Relaxed point defects in FeAl6 (Cmcm)

Each is one defect in a periodic cell, named by the atoms that it adds and removes. Nearby atoms may have rearranged, and its site needn't be the most stable one. Unless it was free, the lattice is the bulk crystal's, which may come from another functional.

One interstitial N atom (Al60Fe10N), relaxed in r2SCAN with the lattice free:
71
Lattice="0 0 -8.6926 3.7064 -9.6274 0 -7.3864 -12.8265 0" pbc="T T T"
Al -3.683 -20.257 -7.864
Al -3.682 -13.747 -7.846
Al 0.013 -10.57 -7.841
Al -3.677 -7.358 -7.849
Al -0.016 -4.161 -7.848
Fe -3.677 -22.287 -6.525
N -3.682 -18.971 -6.525
Al -5.099 -17.795 -6.525
Al -2.268 -17.794 -6.525
Fe -3.682 -15.693 -6.525
Al -6.028 -14.707 -6.525
Al -1.337 -14.684 -6.525
Fe 0.006 -12.581 -6.525
Al -5.01 -11.497 -6.525
Al -2.326 -11.47 -6.525
Al 2.363 -11.525 -6.525
Fe -3.673 -9.361 -6.525
Al -1.346 -8.275 -6.525
Al 1.329 -8.307 -6.525
Fe -0.01 -6.166 -6.525
Al -2.358 -5.075 -6.525
Al -3.683 -20.257 -5.186
Al -3.682 -13.747 -5.203
Al 0.013 -10.57 -5.208
Al -3.677 -7.358 -5.201
Al -0.016 -4.161 -5.201
Al -6.079 -12.838 -4.354
Al 2.398 -9.657 -4.357
Al -2.378 -9.628 -4.351
Al -4.977 -16.043 -4.347
Al -2.386 -16.041 -4.349
Al -1.289 -12.822 -4.345
Al 1.312 -12.835 -4.346
Al -4.982 -9.621 -4.336
Al -1.302 -6.416 -4.347
Al 1.298 -6.423 -4.339
Al -3.682 -18.325 -3.46
Al 0.009 -15.1 -3.496
Al -3.681 -11.884 -3.489
Al 0.003 -8.686 -3.493
Al 0.008 -2.272 -3.492
Al -1.328 -17.389 -2.178
Fe -3.684 -16.277 -2.178
Al -5.024 -14.166 -2.178
Al -2.34 -14.169 -2.178
Fe 0.014 -13.092 -2.178
Al -6.031 -10.96 -2.178
Al -1.331 -10.969 -2.178
Al 1.354 -10.975 -2.178
Fe -3.675 -9.877 -2.178
Al -2.343 -7.763 -2.178
Al 2.345 -7.767 -2.178
Fe -0.009 -6.674 -2.178
Al -1.345 -4.553 -2.178
Al 1.352 -4.564 -2.178
Fe 0.002 -0.244 -2.179
Al -3.682 -18.325 -0.897
Al 0.009 -15.1 -0.861
Al -3.681 -11.884 -0.868
Al 0.003 -8.686 -0.864
Al 0.008 -2.272 -0.865
Al -4.977 -16.043 -0.01
Al -2.386 -16.041 -0.008
Al -6.079 -12.838 -0.003
Al -1.289 -12.822 -0.012
Al 1.312 -12.835 -0.011
Al 2.398 -9.657 0
Al -4.982 -9.621 -0.021
Al -2.378 -9.628 -0.006
Al -1.302 -6.416 -0.01
Al 1.298 -6.423 -0.018

One interstitial B atom (Al60BFe10), relaxed in r2SCAN with the lattice free:
71
Lattice="-0.0009 0.025 -8.7422 3.6966 -9.5668 0.0278 -7.3692 -12.7465 0.0358" pbc="T T T"
Al 1.304 -12.757 -8.692
Al -2.392 -9.495 -8.71
Al 2.396 -9.499 -8.702
Al -1.313 -6.307 -8.705
Al 1.308 -6.249 -8.719
Al -3.702 -13.787 -8.029
Al 0.009 -10.479 -7.872
Al -3.689 -19.905 -7.796
B -3.698 -17.562 -7.782
Al -3.671 -7.237 -7.781
Al -0.03 -4.061 -7.778
Fe -3.692 -15.752 -6.61
Al -6.045 -14.578 -6.625
Al -1.34 -14.595 -6.62
Al -5.051 -11.366 -6.581
Al -2.354 -11.389 -6.57
Al 1.359 -8.183 -6.562
Fe -3.681 -22.021 -6.513
Fe -0.01 -12.476 -6.539
Al 2.341 -11.388 -6.514
Fe -3.687 -9.281 -6.521
Al -1.339 -8.209 -6.521
Fe -0.012 -6.095 -6.51
Al -2.355 -5.013 -6.467
Al -5.124 -17.817 -6.226
Al -2.256 -17.827 -6.242
Al -3.688 -13.584 -5.388
Al -0.017 -10.456 -5.246
Al -3.669 -20.129 -5.086
Al -3.688 -7.323 -5.139
Al -0.023 -4.118 -5.138
Al -5.005 -15.738 -4.364
Al -2.379 -15.749 -4.372
Al -6.052 -12.79 -4.356
Al -1.324 -12.761 -4.369
Al 1.283 -12.683 -4.321
Al -4.958 -9.685 -4.306
Al -2.378 -9.585 -4.336
Al 2.369 -9.554 -4.326
Al 1.276 -6.503 -4.303
Al -1.304 -6.408 -4.335
Al -3.687 -18.03 -3.718
Al 0.031 -14.965 -3.476
Al -0.033 -2.227 -3.452
Al -3.673 -11.881 -3.404
Al -0.021 -8.687 -3.395
Al -1.34 -17.243 -2.282
Fe -3.689 -16.126 -2.271
Al 1.337 -4.496 -2.311
Fe -3.679 -9.806 -2.161
Fe -0.021 -6.622 -2.165
Al -1.351 -4.509 -2.169
Fe -0.014 -0.231 -2.158
Al -5.036 -14.045 -2.087
Al -2.343 -14.049 -2.122
Fe 0.008 -12.992 -2.146
Al -6.037 -10.88 -2.142
Al -1.352 -10.9 -2.135
Al 1.335 -10.879 -2.091
Al -2.352 -7.702 -2.146
Al 2.349 -7.692 -2.111
Al -3.682 -18.215 -1.083
Al -0.007 -15.023 -0.844
Al -3.694 -11.745 -0.764
Al 0.003 -8.572 -0.772
Al -0.009 -2.238 -0.819
Al -5.001 -16.074 -0.041
Al -2.379 -16.075 -0.039
Al -6.092 -12.676 0.029
Al -1.299 -12.739 0.022
Al -5.008 -9.466 0.016

One interstitial Cl atom (Al60ClFe10), relaxed in r2SCAN with the lattice free:
71
Lattice="0 0 -8.6674 3.7205 -9.7463 0 -7.4139 -12.9848 0" pbc="T T T"
Al -1.286 -13.023 -8.658
Al 1.313 -13.005 -8.665
Al -2.44 -9.731 -8.659
Al -6.133 -13.03 -8.641
Al 2.391 -9.776 -8.644
Al -3.714 -20.463 -7.801
Al -3.712 -13.892 -7.788
Al -0.018 -10.72 -7.828
Al -3.726 -7.442 -7.835
Al 0.013 -4.215 -7.83
Fe -3.713 -22.515 -6.506
Al -5.09 -18.129 -6.506
Al -2.32 -18.114 -6.506
Fe -3.704 -15.992 -6.506
Al -6.112 -14.887 -6.506
Al -1.313 -14.861 -6.506
Fe -0.006 -12.732 -6.506
Al 2.347 -11.664 -6.506
Al -5.078 -11.595 -6.506
Al -2.365 -11.611 -6.506
Fe -3.722 -9.461 -6.506
Al -1.367 -8.371 -6.506
Al 1.33 -8.382 -6.506
Fe -0.003 -6.229 -6.506
Al -2.347 -5.124 -6.506
Al -3.714 -20.463 -5.211
Al -3.712 -13.892 -5.224
Al -0.018 -10.72 -5.184
Al -3.726 -7.442 -5.177
Al 0.013 -4.215 -5.182
Al -6.133 -13.03 -4.37
Al -1.286 -13.023 -4.354
Al 2.391 -9.776 -4.368
Al -2.44 -9.731 -4.353
Al -5.055 -16.025 -4.32
Al -2.354 -16.025 -4.319
Al 1.313 -13.005 -4.347
Al -5.045 -9.753 -4.327
Al -1.309 -6.481 -4.343
Al 1.307 -6.537 -4.332
Al -3.712 -18.162 -3.945
Al 0.05 -15.273 -3.48
Al -3.617 -12.017 -3.525
Al -0.117 -8.796 -3.531
Al -0.051 -2.325 -3.487
Cl -3.713 -19.697 -2.172
Al -1.4 -17.573 -2.172
Fe -3.709 -16.348 -2.172
Al -5.055 -14.293 -2.172
Al -2.342 -14.273 -2.172
Fe 0.024 -13.247 -2.172
Al -5.798 -11.507 -2.172
Al -1.349 -11.105 -2.172
Al 1.328 -11.128 -2.172
Fe -3.724 -10.013 -2.172
Al 2.06 -8.267 -2.172
Al -2.407 -7.847 -2.172
Fe -0.014 -6.791 -2.172
Al -1.325 -4.626 -2.172
Al 1.393 -4.603 -2.172
Fe -0.032 -0.374 -2.172
Al 0.05 -15.273 -0.864
Al -0.051 -2.325 -0.857
Al -3.617 -12.017 -0.819
Al -0.117 -8.796 -0.814
Al -3.712 -18.162 -0.399
Al -5.055 -16.025 -0.025
Al -2.354 -16.025 -0.026
Al -5.045 -9.753 -0.017
Al -1.309 -6.481 -0.001
Al 1.307 -6.537 -0.013

One interstitial C atom (Al60CFe10), relaxed in r2SCAN with the lattice free:
71
Lattice="-0.0057 0.0256 -8.619 3.7201 -9.6722 0.0309 -7.4086 -12.8842 0.033" pbc="T T T"
Al 1.333 -6.483 -8.594
Al -3.726 -13.86 -7.915
Al 0.052 -10.604 -7.792
Al -3.681 -7.387 -7.783
Al -0.025 -4.208 -7.83
Al -3.706 -20.094 -7.344
Al -6.037 -14.748 -6.569
Fe -3.689 -15.713 -6.497
Al -1.333 -14.736 -6.534
Fe 0.004 -12.624 -6.462
Al 2.37 -11.569 -6.506
Al -2.333 -11.496 -6.49
Al -1.359 -8.297 -6.462
Fe -3.689 -22.373 -6.412
Al -5.151 -17.782 -6.413
Al -2.257 -17.797 -6.416
Al -5.034 -11.538 -6.392
Fe -3.674 -9.389 -6.442
Al 1.326 -8.355 -6.36
Fe -0.034 -6.182 -6.446
Al -2.361 -5.076 -6.428
C -3.712 -18.907 -5.723
Al -3.659 -13.713 -5.281
Al -0.023 -10.619 -5.161
Al -0.009 -4.129 -5.157
Al -3.713 -7.387 -5.122
Al -3.691 -20.623 -4.761
Al -5.013 -15.912 -4.284
Al -2.384 -15.943 -4.3
Al -6.074 -13.125 -4.288
Al -1.284 -12.905 -4.297
Al 1.329 -12.826 -4.263
Al 2.389 -9.909 -4.28
Al -4.962 -9.696 -4.322
Al -2.383 -9.665 -4.291
Al 1.264 -6.459 -4.336
Al -1.311 -6.447 -4.296
Al -3.694 -18.298 -3.711
Al 0.003 -8.73 -3.457
Al 0.041 -15.135 -3.443
Al -3.694 -11.977 -3.424
Al 0.006 -2.377 -3.255
Al -6.062 -10.953 -2.263
Al 2.36 -7.74 -2.271
Al -1.382 -17.528 -2.229
Fe -3.699 -16.381 -2.166
Al -1.325 -11.023 -2.162
Al 1.413 -4.667 -2.246
Fe -0.005 -0.223 -2.153
Al -2.346 -14.235 -2.114
Fe 0.027 -13.146 -2.116
Fe -3.663 -9.933 -2.142
Al -2.379 -7.796 -2.141
Fe -0.037 -6.714 -2.145
Al -1.325 -4.584 -2.126
Al -5.048 -14.222 -1.995
Al 1.364 -11.014 -1.997
Al -3.689 -18.519 -0.916
Al -0.009 -15.185 -0.822
Al -3.688 -11.895 -0.812
Al -0.008 -8.713 -0.841
Al 0.002 -2.1 -0.616
Al -4.992 -16.22 -0.022
Al -2.397 -16.199 -0.02
Al 1.314 -12.952 0.03
Al -1.285 -12.864 -0.001
Al -6.119 -12.661 0.016
Al -5.038 -9.692 0.02
Al -2.39 -9.67 0.011
Al 2.416 -9.472 0.028
Al -1.3 -6.458 0.005

One interstitial O atom (Al60Fe10O), relaxed in r2SCAN with the lattice free:
71
Lattice="0 0 -8.6898 3.7021 -9.6327 0 -7.3771 -12.8333 0" pbc="T T T"
Al -3.675 -20.283 -7.89
Al -3.674 -13.769 -7.845
Al 0.005 -10.576 -7.84
Al -3.66 -7.354 -7.849
Al -0.022 -4.156 -7.847
Fe -3.671 -22.265 -6.523
O -3.674 -18.988 -6.523
Al -5.101 -17.791 -6.523
Al -2.253 -17.789 -6.523
Fe -3.677 -15.737 -6.523
Al -6.027 -14.716 -6.523
Al -1.332 -14.696 -6.523
Fe 0.004 -12.586 -6.523
Al -5.013 -11.514 -6.523
Al -2.335 -11.477 -6.523
Al 2.359 -11.523 -6.523
Fe -3.697 -9.359 -6.523
Al -1.336 -8.279 -6.523
Al 1.338 -8.319 -6.523
Fe 0.02 -6.163 -6.523
Al -2.351 -5.075 -6.523
Al -3.675 -20.283 -5.155
Al -3.674 -13.769 -5.2
Al 0.005 -10.576 -5.206
Al -3.66 -7.354 -5.197
Al -0.022 -4.156 -5.198
Al -6.067 -12.87 -4.352
Al 2.391 -9.675 -4.353
Al -2.38 -9.63 -4.352
Al -4.973 -16.052 -4.345
Al -2.379 -16.051 -4.346
Al -1.292 -12.832 -4.346
Al 1.31 -12.836 -4.347
Al -4.981 -9.616 -4.335
Al -1.295 -6.417 -4.347
Al 1.304 -6.421 -4.338
Al -3.677 -18.326 -3.458
Al 0.013 -15.1 -3.496
Al -3.68 -11.888 -3.495
Al 0.004 -8.688 -3.497
Al 0.005 -2.278 -3.487
Al -1.319 -17.387 -2.178
Fe -3.679 -16.284 -2.178
Al -5.014 -14.172 -2.178
Al -2.335 -14.172 -2.178
Fe 0.015 -13.092 -2.178
Al -6.019 -10.985 -2.178
Al -1.336 -10.972 -2.178
Al 1.345 -10.975 -2.178
Fe -3.68 -9.88 -2.178
Al -2.338 -7.761 -2.178
Al 2.34 -7.788 -2.178
Fe 0.002 -6.677 -2.178
Al -1.343 -4.554 -2.178
Al 1.346 -4.558 -2.178
Fe 0 -0.252 -2.178
Al -3.677 -18.326 -0.897
Al 0.013 -15.1 -0.86
Al -3.68 -11.888 -0.861
Al 0.004 -8.688 -0.859
Al 0.005 -2.278 -0.869
Al -4.973 -16.052 -0.011
Al -2.379 -16.051 -0.01
Al -6.067 -12.87 -0.004
Al -1.292 -12.832 -0.009
Al 1.31 -12.836 -0.008
Al 2.391 -9.675 -0.003
Al -4.981 -9.616 -0.021
Al -2.38 -9.63 -0.003
Al -1.295 -6.417 -0.008
Al 1.304 -6.421 -0.018

One interstitial F atom (Al60FFe10), relaxed in r2SCAN with the lattice free:
71
Lattice="0.0006 -0.0085 -8.6647 3.7036 -9.6754 -0.0096 -7.3788 -12.8896 -0.0119" pbc="T T T"
Al 1.331 -12.911 -8.672
Al -6.076 -12.842 -8.665
Al 2.41 -9.649 -8.657
Al -3.671 -13.873 -7.904
Al -3.67 -20.248 -7.75
Al 0.026 -10.625 -7.819
Al -3.665 -7.4 -7.818
Al 0.017 -4.207 -7.837
Al -6.04 -14.778 -6.579
Al -1.291 -14.772 -6.571
Fe -3.662 -22.338 -6.52
Al -5.028 -17.975 -6.511
Al -2.298 -17.969 -6.506
Fe -3.661 -15.86 -6.519
Fe 0.02 -12.652 -6.522
Al 2.369 -11.574 -6.52
Al -5.021 -11.528 -6.505
Al -2.325 -11.537 -6.525
Fe -3.678 -9.407 -6.503
Al -1.327 -8.328 -6.496
Al 1.358 -8.332 -6.486
Fe 0.026 -6.195 -6.502
Al -2.316 -5.101 -6.496
Al -3.662 -13.762 -5.312
Al -3.66 -20.348 -5.153
Al 0.005 -10.657 -5.182
Al -3.682 -7.39 -5.171
Al 0.041 -4.167 -5.189
Al -2.328 -15.904 -4.351
Al -6.058 -12.981 -4.366
Al -1.27 -12.947 -4.357
Al 2.412 -9.735 -4.356
Al -5.001 -15.893 -4.349
Al 1.337 -12.904 -4.346
Al -4.99 -9.684 -4.345
Al -2.392 -9.676 -4.349
Al 1.333 -6.473 -4.345
Al -1.272 -6.435 -4.338
Al -3.669 -18.078 -3.877
Al 0.074 -15.169 -3.474
Al -3.617 -11.969 -3.505
Al -0.04 -8.735 -3.529
Al -0.019 -2.321 -3.426
Al -1.349 -17.455 -2.246
Fe -3.667 -16.326 -2.205
Fe 0.041 -13.15 -2.171
Al -5.874 -11.247 -2.23
Al -1.319 -11.023 -2.198
Al 1.358 -11.03 -2.151
Fe -3.706 -9.935 -2.187
Al 2.215 -8.033 -2.21
Al -2.355 -7.796 -2.178
Fe 0.046 -6.73 -2.184
Al 1.397 -4.576 -2.228
Fe 0.005 -0.313 -2.159
F -3.669 -19.685 -2.13
Al -5.009 -14.209 -2.124
Al -2.316 -14.204 -2.142
Al -1.299 -4.586 -2.144
Al 0.042 -15.163 -0.852
Al -0.034 -8.739 -0.858
Al -3.666 -18.255 -0.783
Al -3.629 -11.915 -0.837
Al 0.006 -2.252 -0.791
Al -4.984 -16.093 -0.029
Al -2.341 -16.088 -0.032
Al -1.264 -12.872 -0.017
Al -4.991 -9.66 -0.015
Al -2.382 -9.662 -0.009
Al -1.277 -6.457 -0.009
Al 1.33 -6.475 -0.009

One interstitial Ni atom (Al60Fe10Ni), relaxed in r2SCAN with the lattice free:
71
Lattice="0.0042 -0.0062 -8.7075 3.7059 -9.6235 -0.0087 -7.3893 -12.8227 -0.0057" pbc="T T T"
Al -5.03 -9.373 -8.702
Al -2.414 -9.398 -8.701
Al -3.678 -13.88 -8.04
Al -0.072 -4.232 -8.003
Al -3.704 -20.193 -7.934
Al -0.06 -10.423 -7.712
Al -3.72 -7.262 -7.397
Al -5.072 -11.507 -6.668
Fe -3.716 -22.212 -6.593
Al -5.07 -17.915 -6.628
Fe -3.692 -15.801 -6.587
Al -6.064 -14.701 -6.649
Al -1.405 -14.638 -6.625
Fe -0.025 -12.568 -6.562
Al 1.329 -8.272 -6.578
Fe -0.063 -6.171 -6.577
Al -2.344 -5.007 -6.639
Al -2.38 -11.526 -6.516
Al 2.329 -11.505 -6.465
Al -2.384 -17.936 -6.385
Fe -3.718 -9.428 -6.446
Al -1.361 -8.302 -6.355
Al -3.757 -13.692 -5.373
Al 0.012 -4.095 -5.359
Al -3.744 -20.204 -5.3
Al 0.01 -10.737 -5.06
Al -3.743 -7.549 -4.859
Al -5.031 -15.968 -4.433
Al -2.419 -15.847 -4.373
Al 1.274 -13.055 -4.355
Al -6.084 -12.785 -4.388
Al -5.045 -9.885 -4.383
Al -2.413 -9.829 -4.368
Al 2.409 -9.616 -4.413
Al 1.256 -6.369 -4.439
Al -1.356 -6.213 -4.365
Al -1.345 -12.985 -4.331
Al -3.785 -18.242 -3.694
Al 0.031 -8.608 -3.704
Al -0.048 -2.273 -3.558
Al -3.696 -12.032 -3.326
Al -0.04 -15.257 -3.094
Al -1.593 -17.539 -2.489
Al -2.159 -7.899 -2.477
Al 1.334 -10.955 -2.315
Al 2.341 -7.765 -2.28
Fe 0.021 -6.673 -2.252
Al 1.298 -4.538 -2.274
Fe -3.777 -16.303 -2.244
Al -5.081 -14.188 -2.217
Fe -0.024 -13.046 -2.158
Al -1.366 -10.927 -2.157
Fe -3.731 -9.876 -2.207
Fe -0.018 -0.26 -2.216
Al -6.073 -10.953 -2.106
Al -2.393 -14.169 -2.029
Al -1.374 -4.544 -2.036
Al -3.819 -18.366 -1.017
Al 0.058 -8.76 -1.021
Ni -3.731 -7.426 -0.934
Al 0.009 -2.274 -0.923
Al -3.757 -11.689 -0.659
Al -0.001 -14.798 -0.472
Al -2.341 -16.233 -0.092
Al -5.003 -16.1 -0.056
Al -1.407 -6.608 -0.09
Al 1.236 -6.469 -0.056
Al -6.124 -12.861 -0.045
Al -1.342 -12.635 -0.015
Al 1.296 -12.561 -0.029
Al 2.358 -9.686 -0.033

One interstitial Cu atom (Al60CuFe10), relaxed in r2SCAN with the lattice free:
71
Lattice="0.0046 -0.0066 -8.7321 3.7027 -9.632 -0.0093 -7.3819 -12.8338 -0.0058" pbc="T T T"
Al -2.396 -9.485 -8.697
Al -5.042 -9.449 -8.701
Al -3.678 -13.888 -8.056
Al -0.065 -4.227 -8.017
Al -3.715 -20.203 -7.937
Al -0.041 -10.433 -7.73
Al -3.716 -7.254 -7.395
Al -6.058 -14.711 -6.673
Al -1.393 -14.645 -6.655
Al -5.066 -11.522 -6.68
Al -2.35 -5.004 -6.667
Fe -3.713 -22.227 -6.604
Al -5.063 -17.926 -6.638
Fe -3.687 -15.811 -6.606
Fe -0.021 -12.569 -6.578
Al 1.326 -8.275 -6.588
Fe -0.06 -6.169 -6.593
Al -2.374 -11.531 -6.54
Al 2.331 -11.511 -6.49
Fe -3.717 -9.427 -6.46
Al -2.38 -17.949 -6.4
Al -1.358 -8.308 -6.375
Al -3.75 -13.699 -5.394
Al 0.016 -4.087 -5.374
Al -3.742 -20.228 -5.3
Al 0.014 -10.739 -5.081
Al -3.739 -7.559 -4.863
Al -5.028 -15.964 -4.439
Al -2.415 -15.846 -4.398
Al 1.28 -13.05 -4.371
Al -6.076 -12.808 -4.397
Al -5.041 -9.894 -4.398
Al -2.408 -9.842 -4.385
Al 2.409 -9.634 -4.421
Al 1.249 -6.37 -4.447
Al -1.357 -6.203 -4.391
Al -1.345 -12.982 -4.348
Al -3.795 -18.247 -3.715
Al 0.044 -8.618 -3.715
Al -0.046 -2.28 -3.549
Al -3.693 -12.036 -3.349
Al -0.04 -15.222 -3.181
Al -1.603 -17.552 -2.544
Al -2.146 -7.904 -2.532
Al 1.333 -10.965 -2.317
Al 2.334 -7.772 -2.287
Fe 0.008 -6.68 -2.255
Al 1.294 -4.539 -2.276
Fe -3.76 -16.315 -2.245
Al -5.069 -14.193 -2.21
Fe -0.024 -13.061 -2.157
Al -1.361 -10.942 -2.174
Fe -3.728 -9.873 -2.202
Fe -0.018 -0.259 -2.215
Al -6.073 -10.965 -2.128
Al -2.379 -14.186 -2.026
Al -1.382 -4.555 -2.035
Al -3.799 -18.386 -1.026
Al 0.042 -8.766 -1.021
Cu -3.725 -7.521 -0.935
Al 0.007 -2.27 -0.914
Al -3.753 -11.735 -0.701
Al -0.007 -14.83 -0.493
Al -2.353 -16.245 -0.069
Al -5.001 -16.117 -0.056
Al -1.392 -6.606 -0.068
Al 1.242 -6.467 -0.058
Al -6.122 -12.858 -0.041
Al -1.337 -12.639 -0.01
Al 1.293 -12.581 -0.024
Al 2.353 -9.684 -0.033
